Relaxed point defects in ZnMgAl2Ga2Te2Se6 (C2)

Each is one defect in a periodic cell, named by the atoms that it adds and removes. Nearby atoms may have rearranged, and its site needn't be the most stable one. Unless it was free, the lattice is the bulk crystal's, which may come from another functional.

Zn in place of one Ga atom (Al16Ga15Mg8Se48Te16Zn9, charge -1), relaxed in r2SCAN+rVV10:
112
Lattice="-8.2416 -11.0588 7.9882 8.2416 -11.0588 -7.9882 8.1988 -11.0588 8.0595" pbc="T T T"
Ga 6.167 -13.63 -5.943
Se 8.238 -12.371 -5.88
Al 4.122 -16.421 -3.986
Mg 8.23 -16.358 -3.972
Se 10.412 -14.984 -4.002
Mg 4.128 -10.827 -3.993
Se 6.312 -9.47 -4.022
Se 6.051 -14.982 -3.938
Se 4.123 -17.883 -2.065
Se 8.215 -12.394 -2.058
Se 4.13 -6.845 -2.091
Ga 6.193 -19.165 -2.016
Se 12.344 -17.904 -2.05
Se 4.167 -12.398 -1.961
Se 8.278 -17.927 -1.94
Te 2.086 -20.499 -0.156
Te 6.196 -14.966 -0.154
Te 2.082 -9.448 -0.166
Te 10.3 -20.508 -0.13
Zn 0.059 -22.087 -0.007
Zn 8.213 -22.091 0.031
Al -0.022 -16.602 0.049
Al 8.215 -16.588 0.039
Al 4.117 -11.06 0.016
Zn 4.124 -16.572 0.081
Te 6.123 -20.526 0.194
Te 14.382 -20.523 0.235
Te 2.024 -14.992 0.18
Te 10.253 -14.988 0.219
Te 6.147 -9.449 0.199
Te 2.03 -3.924 0.169
Se 4.048 -23.452 1.988
Se 12.282 -23.453 2.03
Se -0.103 -17.931 1.975
Se 8.155 -17.931 2.015
Se 4.07 -12.393 1.995
Se -0.057 -6.866 1.978
Ga 6.112 -24.688 2.075
Se 8.204 -23.429 2.139
Ga 10.238 -19.158 2.094
Zn 2.02 -19.147 2.082
Se 4.145 -17.896 2.13
Ga 6.151 -13.64 2.079
Se -0.021 -12.37 2.104
Se 8.227 -12.362 2.136
Ga 2.019 -8.108 2.06
Se 4.103 -6.845 2.122
Se 12.331 -17.91 2.155
Al 4.101 -27.476 4.033
Se 10.391 -26.04 4.013
Al 0.033 -21.944 4.028
Mg 4.044 -21.877 4.025
Al 8.201 -21.941 4.047
Se 6.261 -20.524 3.995
Al -4.11 -16.418 3.988
Mg -0.008 -16.376 3.957
Al 4.128 -16.419 3.984
Mg 8.201 -16.357 4.046
Se 2.178 -14.989 3.972
Se 10.391 -14.995 4.006
Al -0.015 -10.887 4.013
Mg -4.127 -10.827 4.01
Mg 4.106 -10.83 4.031
Se 6.285 -9.451 3.996
Se -1.943 -9.449 3.958
Mg 8.21 -27.421 4.054
Se 6.03 -26.04 4.081
Se 1.908 -20.525 4.097
Se 10.139 -20.511 4.099
Se -2.19 -14.974 4.051
Se 6.045 -14.951 4.102
Se 1.92 -9.452 4.066
Se 4.107 -17.886 5.924
Se -0.006 -12.375 5.917
Se 8.21 -12.384 5.944
Ga 6.195 -30.225 6.007
Ga 2.067 -24.689 5.993
Ga 10.288 -24.704 6.028
Se 8.208 -23.427 5.954
Ga -2.023 -19.171 5.955
Ga 6.173 -19.168 5.993
Se 0.044 -17.917 6.03
Ga 2.077 -13.651 5.968
Se -4.055 -12.421 6.018
Se 8.254 -28.967 6.096
Se 4.149 -23.46 6.064
Se 8.259 -17.932 6.078
Se 4.149 -12.397 6.063
Te 2.059 -20.495 7.848
Te -2.051 -14.981 7.84
Te 6.163 -26.019 7.861
Te 6.169 -14.978 7.878
Zn 4.1 -27.622 8.043
Zn -0.014 -22.098 8.013
Al 4.081 -22.118 8.036
Zn -4.131 -16.568 8
Al -0.022 -16.596 8.015
Zn 4.093 -16.571 8.034
Al -4.18 -11.055 7.985
Al 4.098 -11.055 8.039
Zn 8.197 -22.094 8.059
Al 8.199 -16.592 8.053
Te 6.116 -20.51 8.221
Te 2.009 -14.985 8.199
Se 4.021 -23.442 10.023
Se -0.075 -17.924 10
Ga 6.091 -24.701 10.097
Ga 1.998 -19.178 10.084
Se 4.079 -17.9 10.147
Al -0.023 -21.944 12.039
Se 1.899 -20.497 12.101
Ga 2.057 -24.693 13.991
